Relaxed structures from a DFT study of B on C's site at the 90° Shockley partial in C (Fd-3m)

They can include metastable forms and reference structures, such as a clean host or a free molecule. Learned potentials proposed many of the starting structures, and made any amorphous part.

The defect in the dipole's cell (BC575, net moment 1 μB), relaxed in r2SCAN:
576
Lattice="12.3639 -12.4029 0.0097 13.8274 12.4029 -0.0127 0 0 10.0687" pbc="T T T"
C 12.918 -10.569 0.016
C 14.332 -10.037 0.018
C 9.903 -8.527 0.013
C 14.274 -8.492 0.013
C 11.357 -7.995 0.013
C 15.699 -7.96 0.009
C 6.916 -6.462 0.013
C 11.336 -6.441 0.01
C 15.688 -6.433 0.008
C 8.391 -5.928 0.005
C 12.797 -5.925 0.01
C 12.819 -4.379 0.009
C 17.149 -4.406 0.007
C 14.287 -3.872 0.007
C 18.597 -3.921 0.018
C 5.4 -3.847 0.004
C 9.896 -3.843 0.006
C 18.64 -2.389 0.028
C 22.83 -2.431 0.003
C 9.96 -2.288 0.008
C 14.358 -2.328 0.004
C 2.359 -1.814 0.016
C 11.479 -1.79 0.007
C 2.193 -0.247 0.034
C 11.631 -0.244 0.017
C 0.704 0.264 0.017
C 4.979 0.318 0.047
C 13.119 0.26 0.003
C 13.256 1.806 0.005
C 22.354 1.751 0.004
C 4.832 1.893 0.007
C 8.998 1.929 0.018
C 14.745 2.314 0.002
C 19.241 2.254 0.037
C 23.798 2.323 0.004
C 10.431 2.376 0.007
C 19.255 3.828 0.024
C 10.486 3.901 0.005
C 14.816 3.86 0.003
C 11.934 4.394 0.003
C 16.3 4.367 0.004
C 20.749 4.351 0.008
C 7.638 5.948 -0.002
C 11.956 5.925 0.003
C 16.317 5.924 0.003
C 9.08 6.436 0.011
C 13.401 6.44 0.001
C 17.787 6.446 0.005
C 9.077 7.945 0.024
C 13.383 7.981 -0.001
C 17.766 8.011 -0.001
C 10.505 8.458 -0.001
C 14.821 8.506 -0.001
C 14.756 10.052 -0.001
C 11.859 10.539 -0.009
C 20.081 -1.926 0.118
C 8.776 0.447 0.174
C 20.423 -0.444 0.472
C 7.273 0.458 0.843
C 21.904 -0.452 1.107
C 6.945 1.944 1.139
C 7.661 -3.814 1.235
C 7.674 -2.233 1.204
C 9.264 -1.74 1.25
C 18.104 -0.317 1.237
C 15.298 0.243 1.241
C 8.327 2.475 1.249
C 5.48 4.46 1.231
C 10.742 -10.59 1.27
C 12.169 -10.053 1.273
C 12.103 -8.506 1.271
C 16.423 -8.469 1.262
C 9.142 -8.029 1.271
C 13.541 -7.982 1.27
C 9.126 -6.451 1.266
C 13.523 -6.44 1.268
C 17.841 -6.438 1.255
C 19.285 -5.955 1.265
C 6.177 -5.937 1.272
C 10.6 -5.927 1.269
C 14.97 -5.924 1.266
C 19.292 -4.455 1.276
C 10.617 -4.366 1.267
C 14.993 -4.39 1.265
C 6.169 -4.346 1.261
C 20.724 -3.97 1.313
C 12.103 -3.86 1.268
C 16.446 -3.891 1.264
C 16.508 -2.354 1.261
C 3.128 -2.32 1.276
C 12.173 -2.313 1.268
C 22.122 -1.95 1.265
C 17.959 -1.877 1.269
C 4.589 -1.76 1.284
C 13.665 -1.807 1.263
C 13.801 -0.263 1.256
C 4.435 -0.198 1.344
C 9.517 -0.19 1.312
C 24.736 0.243 1.25
C 2.889 0.293 1.305
C 10.975 0.282 1.283
C 19.897 1.706 1.338
C 11.103 1.831 1.269
C 15.448 1.786 1.255
C 2.71 1.856 1.269
C 21.526 2.214 1.271
C 12.567 2.329 1.265
C 16.975 2.28 1.257
C 4.098 2.404 1.26
C 17.028 3.84 1.262
C 21.488 3.816 1.263
C 12.637 3.871 1.263
C 8.346 3.96 1.258
C 18.523 4.349 1.278
C 9.785 4.425 1.263
C 14.103 4.379 1.261
C 9.8 5.935 1.267
C 14.125 5.925 1.26
C 18.529 5.929 1.267
C 11.238 6.438 1.263
C 15.585 6.442 1.26
C 11.226 7.962 1.262
C 15.565 7.995 1.259
C 12.65 8.49 1.258
C 17.019 8.529 1.259
C 12.591 10.031 1.253
C 14.002 10.566 1.255
C 13.853 12.136 1.255
C 20.723 -2.473 1.352
C 19.553 0.157 1.492
C 7.371 -0.158 2.317
C 22.496 0.193 2.446
C 6.204 2.47 2.436
C 12.921 -10.569 2.532
C 14.333 -10.035 2.535
C 9.901 -8.53 2.528
C 14.274 -8.494 2.529
C 11.356 -7.997 2.528
C 15.699 -7.967 2.525
C 6.916 -6.464 2.529
C 11.336 -6.443 2.527
C 15.686 -6.441 2.524
C 8.389 -5.925 2.522
C 12.797 -5.926 2.526
C 17.123 -5.937 2.518
C 12.819 -4.381 2.525
C 17.138 -4.426 2.523
C 8.395 -4.34 2.512
C 18.577 -3.961 2.527
C 14.286 -3.873 2.523
C 5.432 -3.817 2.524
C 9.891 -3.837 2.526
C 18.597 -2.475 2.537
C 22.828 -2.41 2.529
C 9.944 -2.278 2.531
C 14.355 -2.33 2.52
C 5.39 -2.219 2.516
C 2.351 -1.816 2.529
C 11.473 -1.786 2.532
C 15.82 -1.832 2.516
C 7.021 -1.698 2.452
C 15.947 -0.283 2.503
C 24.037 -0.295 2.486
C 2.187 -0.246 2.539
C 11.624 -0.243 2.546
C 17.405 0.19 2.476
C 0.708 0.264 2.523
C 13.121 0.261 2.53
C 17.656 1.742 2.537
C 13.258 1.806 2.523
C 22.333 1.757 2.503
C 4.806 1.942 2.526
C 8.966 1.878 2.517
C 14.748 2.313 2.518
C 23.792 2.318 2.511
C 10.417 2.353 2.524
C 10.478 3.89 2.521
C 14.818 3.86 2.519
C 6.201 3.967 2.472
C 20.752 4.347 2.527
C 11.93 4.387 2.521
C 16.303 4.367 2.52
C 7.632 4.454 2.509
C 11.953 5.921 2.52
C 16.32 5.927 2.518
C 7.639 5.954 2.52
C 9.082 6.435 2.53
C 13.399 6.437 2.518
C 17.794 6.454 2.521
C 9.08 7.94 2.545
C 13.382 7.979 2.516
C 17.777 8.029 2.516
C 10.502 8.464 2.526
C 14.819 8.504 2.516
C 14.752 10.05 2.514
C 11.852 10.544 2.509
C 19.977 -1.945 2.649
C 8.823 0.318 2.554
C 19.246 2.238 2.584
C 19.258 3.819 2.554
C 5.028 0.446 2.698
C 19.642 -0.456 2.957
C 6.52 0.454 3.377
C 18.142 -0.447 3.616
C 21.947 -0.321 3.74
C 6.848 1.933 3.671
C 10.736 -10.591 3.784
C 12.167 -10.054 3.789
C 12.101 -8.507 3.788
C 16.421 -8.464 3.788
C 9.154 -8.011 3.788
C 13.539 -7.984 3.787
C 9.134 -6.444 3.783
C 13.522 -6.442 3.785
C 17.843 -6.438 3.774
C 6.176 -5.939 3.787
C 10.603 -5.923 3.784
C 14.967 -5.928 3.783
C 19.285 -5.949 3.787
C 10.62 -4.366 3.783
C 14.989 -4.397 3.783
C 19.292 -4.446 3.795
C 6.168 -4.35 3.78
C 20.727 -3.96 3.818
C 12.105 -3.86 3.783
C 16.436 -3.903 3.78
C 7.657 -3.815 3.771
C 16.49 -2.378 3.779
C 3.119 -2.329 3.782
C 12.177 -2.315 3.784
C 7.666 -2.23 3.752
C 17.923 -1.931 3.768
C 22.093 -1.897 3.779
C 4.557 -1.761 3.78
C 13.666 -1.807 3.78
C 9.225 -1.741 3.81
C 13.803 -0.261 3.782
C 4.286 -0.191 3.841
C 15.289 0.244 3.768
C 24.732 0.244 3.755
C 2.839 0.287 3.807
C 10.926 0.288 3.818
C 11.094 1.831 3.788
C 15.441 1.789 3.779
C 2.705 1.859 3.787
C 12.566 2.327 3.781
C 16.959 2.289 3.778
C 21.58 2.29 3.793
C 4.098 2.419 3.787
C 8.291 2.394 3.759
C 17.024 3.844 3.78
C 21.521 3.847 3.783
C 8.329 3.923 3.767
C 12.636 3.87 3.779
C 9.776 4.406 3.778
C 14.103 4.378 3.778
C 18.521 4.352 3.793
C 5.483 4.455 3.752
C 9.794 5.925 3.783
C 14.125 5.923 3.777
C 18.529 5.93 3.783
C 11.236 6.431 3.778
C 15.584 6.44 3.776
C 11.225 7.956 3.777
C 15.563 7.992 3.774
C 12.65 8.49 3.774
C 17.015 8.525 3.774
C 12.592 10.033 3.769
C 14.005 10.567 3.771
C 13.857 12.137 3.762
C 20.718 -2.454 3.851
C 9.371 -0.195 3.858
C 20.124 1.726 3.859
C 20.497 0.175 3.991
C 6.427 -0.177 4.831
C 9.906 -8.525 5.048
C 14.274 -8.493 5.047
C 11.358 -7.994 5.047
C 15.699 -7.96 5.044
C 6.917 -6.463 5.047
C 11.337 -6.441 5.045
C 15.687 -6.434 5.042
C 8.392 -5.928 5.039
C 12.797 -5.925 5.044
C 17.129 -5.928 5.036
C 12.819 -4.38 5.043
C 17.147 -4.409 5.041
C 8.4 -4.349 5.029
C 14.286 -3.872 5.041
C 5.4 -3.847 5.039
C 9.896 -3.843 5.041
C 22.827 -2.424 5.033
C 5.342 -2.291 5.029
C 9.96 -2.288 5.043
C 14.356 -2.329 5.039
C 11.479 -1.79 5.042
C 15.827 -1.833 5.032
C 6.796 -1.724 4.963
C 15.993 -0.289 5.001
C 24.085 -0.29 5.014
C 17.541 0.195 4.959
C 22.638 0.188 4.981
C 13.118 0.26 5.038
C 17.693 1.742 5.01
C 13.255 1.806 5.04
C 22.364 1.759 5.043
C 4.832 1.893 5.042
C 14.744 2.314 5.036
C 23.802 2.327 5.04
C 10.431 2.376 5.041
C 6.206 2.451 4.968
C 10.486 3.901 5.039
C 14.816 3.859 5.037
C 6.197 3.956 5.001
C 20.752 4.35 5.041
C 7.631 4.444 5.023
C 11.934 4.394 5.037
C 16.3 4.366 5.037
C 7.638 5.947 5.032
C 11.956 5.924 5.037
C 16.317 5.924 5.036
C 9.081 6.434 5.044
C 13.401 6.439 5.035
C 17.787 6.447 5.038
C 13.384 7.981 5.033
C 17.766 8.012 5.033
C 10.503 8.459 5.031
C 14.821 8.506 5.033
C 14.756 10.052 5.033
C 11.856 10.54 5.024
C 12.919 -10.569 5.051
C 14.332 -10.037 5.052
C 18.594 -3.925 5.052
C 18.632 -2.396 5.059
C 20.076 -1.937 5.145
C 2.359 -1.813 5.051
C 2.194 -0.246 5.068
C 11.631 -0.244 5.052
C 0.704 0.264 5.05
C 4.979 0.318 5.081
C 8.998 1.929 5.052
C 19.254 2.232 5.069
C 19.262 3.818 5.05
C 9.077 7.942 5.056
C 8.776 0.447 5.208
C 20.402 -0.456 5.431
C 7.273 0.458 5.878
C 21.899 -0.451 6.125
C 7.674 -2.233 6.239
C 6.945 1.944 6.173
C 10.743 -10.59 6.306
C 12.17 -10.053 6.308
C 12.103 -8.506 6.306
C 16.423 -8.469 6.296
C 9.142 -8.029 6.306
C 13.541 -7.982 6.305
C 9.126 -6.451 6.301
C 13.523 -6.44 6.303
C 17.841 -6.438 6.289
C 19.285 -5.956 6.299
C 6.177 -5.937 6.305
C 10.6 -5.927 6.303
C 14.97 -5.924 6.301
C 19.292 -4.457 6.309
C 10.617 -4.366 6.302
C 14.993 -4.39 6.3
C 6.169 -4.346 6.295
C 20.725 -3.973 6.343
C 12.103 -3.86 6.302
C 16.445 -3.892 6.298
C 7.661 -3.814 6.269
C 16.506 -2.354 6.295
C 3.129 -2.32 6.31
C 12.173 -2.313 6.303
C 17.955 -1.878 6.3
C 22.12 -1.949 6.292
C 4.589 -1.76 6.318
C 13.665 -1.807 6.298
C 9.264 -1.74 6.285
C 13.801 -0.263 6.291
C 18.092 -0.316 6.255
C 9.517 -0.19 6.347
C 15.299 0.243 6.275
C 24.737 0.243 6.281
C 2.889 0.293 6.339
C 10.975 0.282 6.318
C 11.103 1.831 6.304
C 15.449 1.786 6.288
C 2.71 1.856 6.304
C 21.527 2.214 6.307
C 12.567 2.329 6.3
C 16.975 2.28 6.289
C 4.098 2.404 6.294
C 8.327 2.475 6.283
C 17.028 3.839 6.293
C 21.488 3.816 6.298
C 12.637 3.87 6.297
C 8.346 3.96 6.293
C 18.523 4.347 6.306
C 9.785 4.424 6.297
C 14.103 4.379 6.295
C 5.48 4.459 6.265
C 9.8 5.935 6.301
C 14.125 5.925 6.294
C 18.53 5.928 6.297
C 11.238 6.437 6.295
C 15.585 6.442 6.294
C 11.226 7.962 6.294
C 15.565 7.995 6.293
C 12.65 8.49 6.291
C 17.019 8.529 6.293
C 12.591 10.03 6.285
C 14.003 10.566 6.289
C 13.853 12.136 6.289
C 20.722 -2.481 6.377
C 4.435 -0.198 6.378
C 19.895 1.701 6.369
C 19.543 0.152 6.477
C 7.371 -0.158 7.352
C 8.395 -4.34 7.547
C 7.02 -1.698 7.486
C 15.952 -0.282 7.539
C 24.044 -0.301 7.516
C 17.416 0.196 7.507
C 22.486 0.186 7.48
C 22.324 1.75 7.542
C 23.789 2.315 7.547
C 6.204 2.47 7.47
C 6.201 3.967 7.507
C 7.632 4.454 7.543
C 17.777 8.028 7.55
C 14.819 8.504 7.55
C 14.752 10.05 7.548
C 11.855 10.542 7.54
C 12.921 -10.569 7.567
C 14.333 -10.035 7.569
C 9.899 -8.532 7.563
C 14.274 -8.494 7.564
C 11.355 -7.998 7.563
C 15.699 -7.967 7.56
C 6.916 -6.464 7.563
C 11.335 -6.444 7.561
C 15.686 -6.441 7.558
C 8.389 -5.925 7.556
C 12.797 -5.927 7.561
C 17.124 -5.937 7.552
C 12.819 -4.381 7.56
C 17.139 -4.425 7.557
C 18.58 -3.959 7.561
C 14.286 -3.872 7.558
C 5.432 -3.818 7.558
C 9.891 -3.837 7.561
C 18.601 -2.472 7.566
C 22.831 -2.417 7.557
C 9.944 -2.278 7.565
C 14.357 -2.33 7.555
C 5.39 -2.219 7.55
C 2.351 -1.816 7.563
C 11.473 -1.786 7.567
C 15.823 -1.831 7.551
C 2.188 -0.246 7.573
C 11.625 -0.243 7.581
C 0.708 0.264 7.556
C 8.823 0.318 7.588
C 13.123 0.262 7.565
C 17.658 1.749 7.568
C 13.259 1.806 7.557
C 4.806 1.943 7.561
C 8.966 1.878 7.551
C 14.749 2.313 7.552
C 19.235 2.253 7.614
C 10.417 2.353 7.559
C 19.252 3.825 7.579
C 10.478 3.89 7.556
C 14.818 3.86 7.553
C 20.749 4.347 7.56
C 11.93 4.388 7.555
C 16.303 4.367 7.553
C 11.953 5.921 7.554
C 16.32 5.927 7.552
C 7.639 5.954 7.554
C 9.083 6.436 7.565
C 13.399 6.437 7.552
C 17.794 6.453 7.554
C 9.08 7.941 7.577
C 13.382 7.979 7.55
C 10.504 8.462 7.556
C 19.993 -1.95 7.66
C 5.028 0.446 7.732
C 19.692 -0.473 7.88
C 6.52 0.454 8.411
C 18.148 -0.442 8.653
C 6.848 1.933 8.705
C 10.734 -10.594 8.818
C 12.166 -10.055 8.823
C 12.1 -8.508 8.822
C 16.421 -8.463 8.823
C 9.152 -8.014 8.822
C 13.539 -7.984 8.822
C 9.132 -6.445 8.817
C 13.522 -6.442 8.82
C 17.844 -6.437 8.809
C 6.176 -5.939 8.821
C 10.603 -5.924 8.819
C 14.968 -5.927 8.817
C 19.286 -5.947 8.821
C 10.62 -4.366 8.818
C 14.99 -4.395 8.817
C 19.294 -4.443 8.83
C 6.168 -4.35 8.815
C 12.105 -3.86 8.818
C 16.439 -3.9 8.815
C 7.657 -3.815 8.805
C 16.497 -2.374 8.814
C 3.119 -2.329 8.816
C 12.177 -2.315 8.819
C 7.666 -2.23 8.787
C 17.936 -1.922 8.802
C 22.113 -1.906 8.812
C 4.557 -1.761 8.814
C 13.668 -1.807 8.815
C 9.225 -1.741 8.844
C 21.989 -0.377 8.772
C 13.806 -0.261 8.817
C 15.294 0.244 8.804
C 24.731 0.242 8.789
C 2.839 0.287 8.841
C 11.094 1.831 8.822
C 15.443 1.79 8.813
C 2.705 1.859 8.821
C 12.566 2.327 8.816
C 16.959 2.291 8.813
C 21.566 2.279 8.826
C 4.098 2.42 8.821
C 8.291 2.394 8.793
C 17.023 3.846 8.815
C 21.514 3.846 8.817
C 8.329 3.923 8.802
C 12.636 3.87 8.814
C 9.776 4.407 8.813
C 14.103 4.378 8.812
C 18.518 4.355 8.827
C 5.484 4.456 8.786
C 9.794 5.926 8.818
C 14.125 5.924 8.811
C 18.527 5.931 8.817
C 11.236 6.431 8.812
C 15.584 6.44 8.811
C 11.226 7.955 8.811
C 15.563 7.992 8.808
C 12.65 8.489 8.808
C 17.015 8.524 8.808
C 12.593 10.032 8.804
C 14.006 10.567 8.805
C 13.858 12.136 8.796
C 20.73 -3.955 8.852
C 20.72 -2.448 8.882
C 4.286 -0.191 8.875
C 9.371 -0.195 8.892
C 10.926 0.289 8.852
C 20.058 1.767 8.884
B 20.452 0.211 9.04
C 6.427 -0.177 9.865
C 6.796 -1.724 9.997
C 15.998 -0.288 10.038
C 24.09 -0.295 10.05
C 17.557 0.2 10
C 22.633 0.178 10.018
C 17.693 1.749 10.049
C 6.206 2.451 10.002
C 6.197 3.957 10.035
C 17.13 -5.927 10.07
C 8.399 -4.349 10.063
C 5.341 -2.291 10.063
C 15.832 -1.831 10.066
C 7.631 4.444 10.058
